Relaxed point defects in MgCdZn2O4 (I-42m)

Each is one defect in a periodic cell, named by the atoms that it adds and removes. Nearby atoms may have rearranged, and its site needn't be the most stable one. Unless it was free, the lattice is the bulk crystal's, which may come from another functional.

One Zn vacancy (Cd10Mg10O40Zn19, net moment 2 μB), relaxed in r2SCAN+rVV10:
79
Lattice="-4.7044 0 9.1498 -9.4088 4.7044 0 -25.8743 2.3522 -4.5749" pbc="T T T"
O -24.607 3.189 -3.472
O -31.611 5.911 -3.34
Zn -23.46 2.279 -2.259
Zn -18.897 2.401 -2.265
Zn -30.554 4.656 -2.259
Zn -21.219 4.719 -2.264
O -10.514 1.072 -1.205
O -22.436 3.588 -1.193
O -17.773 3.647 -1.212
O -33.991 5.748 -1.199
O -29.328 5.789 -1.198
O -27.383 3.411 -1.089
O -24.401 5.944 -1.098
Cd -16.509 2.296 -0.08
Cd -25.872 2.362 -0.053
Cd -11.819 2.328 0
Cd -7.063 2.363 -0.006
Mg -28.262 4.702 0.024
Mg -23.525 4.656 0.023
Mg -18.827 4.72 0.023
Mg -14.152 4.682 -0.022
Mg -9.435 4.654 -0.005
Cd -21.166 2.347 0.061
O -13.041 1.042 1.249
O -3.659 1.023 1.215
O -8.322 1.086 1.229
O -24.621 3.59 1.239
O -15.236 3.591 1.191
O -10.517 3.581 1.215
O -27.157 5.773 1.221
O -29.334 3.628 1.269
O -19.881 3.629 1.251
O -31.857 5.768 1.252
Zn -28.233 2.34 2.294
Zn -23.541 2.326 2.315
Zn -18.8 2.343 2.303
Zn -14.175 2.311 2.256
Zn -9.402 2.354 2.293
Zn -11.823 4.617 2.274
Zn -30.588 4.708 2.337
Zn -25.906 4.676 2.288
Zn -21.157 4.709 2.307
Zn -16.459 4.695 2.278
O -22.248 3.432 3.333
O -12.908 3.355 3.345
O -15.416 1.24 3.35
O -5.969 1.24 3.373
O -10.678 1.282 3.363
O -31.665 3.43 3.385
O -26.976 3.419 3.369
O -17.537 3.434 3.357
O -34.209 5.948 3.38
O -29.489 5.982 3.374
Mg -25.887 2.338 4.586
Mg -16.462 2.348 4.567
Mg -11.773 2.345 4.58
Mg -7.039 2.331 4.595
Mg -21.159 2.371 4.577
Cd -28.263 4.698 4.634
Cd -23.538 4.674 4.563
Cd -18.802 4.715 4.572
Cd -14.085 4.688 4.596
Cd -32.921 4.676 4.655
O -31.859 6.184 5.683
O -17.546 1.289 5.788
O -12.862 1.255 5.784
O -8.134 1.274 5.809
O -15.392 3.425 5.796
O -10.681 3.428 5.799
O -24.861 3.471 5.803
O -20.085 3.454 5.793
Zn -18.791 2.396 6.846
Zn -14.141 2.317 6.854
Zn -9.412 2.35 6.867
Zn -21.193 4.697 6.859
Zn -16.443 4.72 6.861
O -10.51 1.076 7.915
O -13.056 3.591 7.897
O -17.714 3.66 7.919
